Relaxed surfaces of NbZnTaO6 (Pbcn)

Miller indices refer to the conventional cell with roughly a = 4.7 Å, b = 17.1 Å, c = 5.1 Å. A slab's termination, or an adsorbate's site, needn't be the most stable one. Unless it was free, the lattice is the bulk crystal's, which may come from another functional.

A (010) slab (4 Nb, 24 O, 4 Ta and 4 Zn atoms), relaxed in RPBE:
36
Lattice="4.8242 0 0 0 5.0927 0 0 0 31.3613" pbc="T T F"
O 1.455 0.005 7.341
O 3.369 2.542 7.341
Zn 0 3.82 8.033
Nb 2.412 1.273 8.258
O 3.855 0.294 9.127
O 0.969 2.252 9.127
O 3.478 2.742 10.594
O 1.347 4.897 10.594
Ta 0 1.273 10.733
Ta 2.412 3.82 11.802
O 3.685 0.271 11.935
O 1.139 2.275 11.935
O 3.503 3.033 13.425
O 1.321 4.606 13.425
Zn 2.412 1.273 14.038
Nb 0 3.82 14.619
O 3.794 0.326 15.08
O 1.031 2.22 15.08
O 3.794 2.873 16.281
O 1.031 4.766 16.281
Nb 0 1.273 16.743
Zn 2.412 3.82 17.324
O 3.503 0.487 17.936
O 1.321 2.059 17.936
O 3.685 2.818 19.426
O 1.139 4.821 19.426
Ta 2.412 1.273 19.56
Ta 0 3.82 20.629
O 3.478 0.195 20.768
O 1.347 2.351 20.768
O 3.855 2.84 22.235
O 0.969 4.799 22.235
Nb 2.412 3.82 23.103
Zn 0 1.273 23.328
O 1.455 2.551 24.02
O 3.369 5.088 24.02

A (010) slab with H added as an adsorbate (1 H, 8 Nb, 48 O, 8 Ta and 8 Zn atoms, net moment 0.6 μB), relaxed in RPBE with the first 54 atoms held:
73
Lattice="4.8242 5.0927 0 -4.8242 5.0927 0 0 0 31.3613" pbc="T T F"
O -1.455 2.542 6.091
O -3.369 5.097 6.091
O 1.455 5.097 6.091
O -1.455 7.635 6.091
Zn 0 3.82 6.783
Zn 0 8.912 6.783
Nb -2.412 6.366 7.008
Nb 2.412 6.366 7.008
O 0.969 2.252 7.877
O -0.969 5.387 7.877
O 3.855 5.387 7.877
O 0.969 7.345 7.877
O -1.347 2.742 9.344
O -3.478 4.897 9.344
O 1.347 4.897 9.344
O -1.347 7.835 9.344
Ta 0 1.273 9.483
Ta 0 6.366 9.483
Ta -2.412 3.82 10.552
Ta 2.412 3.82 10.552
O 1.139 2.275 10.685
O -1.139 5.364 10.685
O 3.685 5.364 10.685
O 1.139 7.368 10.685
O -1.321 3.033 12.175
O -3.503 4.606 12.175
O 1.321 4.606 12.175
O -1.321 8.126 12.175
Zn -2.412 6.366 12.788
Zn 2.412 6.366 12.788
Nb 0 3.82 13.369
Nb 0 8.912 13.369
O 1.031 2.22 13.83
O -1.031 5.419 13.83
O 3.794 5.419 13.83
O 1.031 7.313 13.83
O -1.031 2.873 15.031
O -3.794 4.766 15.031
O 1.031 4.766 15.031
O -1.031 7.965 15.031
Nb 0 1.273 15.493
Nb 0 6.366 15.493
Zn -2.412 3.82 16.074
Zn 2.412 3.82 16.074
O 1.321 2.059 16.686
O -1.321 5.58 16.686
O 3.503 5.58 16.686
O 1.321 7.152 16.686
O -1.139 2.818 18.176
O -3.685 4.821 18.176
O 1.139 4.821 18.176
O -1.139 7.91 18.176
Ta -2.412 6.366 18.31
Ta 2.412 6.366 18.31
Ta -0.008 3.829 19.344
Ta 0.004 8.907 19.346
O -1.334 5.308 19.527
O 3.498 5.306 19.531
O 1.334 7.428 19.529
O 1.338 2.327 19.553
O -0.97 2.841 20.969
O -3.863 4.749 21.023
O 0.954 4.795 21.004
O -0.96 7.937 21.056
Zn 0.104 1.303 21.81
Nb 2.369 3.781 21.805
Nb -2.413 3.76 21.872
Zn -0.06 6.33 22.053
O 1.449 2.526 22.724
O -1.476 5.022 22.808
O 3.331 5.289 22.779
O 1.542 7.499 22.812
H 2.72 6.008 23.082
